Relaxed structures from a DFT study of a free-standing (100) film of 6 cation layers cut from brookite (Pbca) TiO2; indexed on a 9.2 × 5.4 × 5.1 Å cell, with 1 × (O replaced by NH) on each face per 28 Å² cell

They can include metastable forms, forms that only their symmetry keeps from distorting, and reference structures, such as a clean host or a free molecule. Many lattices were held, and may come from another functional. Learned potentials proposed many of the starting structures, and made any amorphous part.

A film (2 H, 2 N, 22 O and 12 Ti atoms), relaxed in r2SCAN+rVV10:
38
Lattice="5.1229 0 0 0 5.4414 0 0 0 29.4" pbc="T T F"
H 5.015 0.529 7.004
N 0.29 0.765 7.906
O 2.872 1.896 7.973
Ti 1.751 0.76 9.025
Ti 4.293 1.977 9.026
O 0.971 1.908 10.125
O 3.533 0.804 10.15
O 4.233 3.566 10.161
O 1.668 4.597 10.165
Ti 0.677 3.366 11.308
Ti 3.236 4.813 11.314
O 2.375 3.311 12.237
O 4.939 4.835 12.245
O 2.378 0.583 12.605
O 4.939 2.125 12.596
Ti 0.723 0.571 13.535
Ti 3.288 2.152 13.526
O 4.178 0.807 14.619
O 1.616 1.91 14.622
O 3.509 3.526 14.78
O 0.948 4.63 14.783
Ti 1.838 3.285 15.877
Ti 4.402 4.866 15.868
O 0.187 3.312 16.807
O 2.748 4.854 16.798
O 0.186 0.602 17.156
O 2.75 2.127 17.165
Ti 1.889 0.624 18.088
Ti 4.448 2.071 18.094
O 3.457 0.839 19.237
O 0.891 1.872 19.241
O 4.152 3.528 19.278
O 1.591 4.634 19.252
Ti 0.831 3.461 20.377
Ti 3.373 4.677 20.378
O 2.251 3.543 21.43
N 4.833 4.673 21.496
H 0.111 4.912 22.396
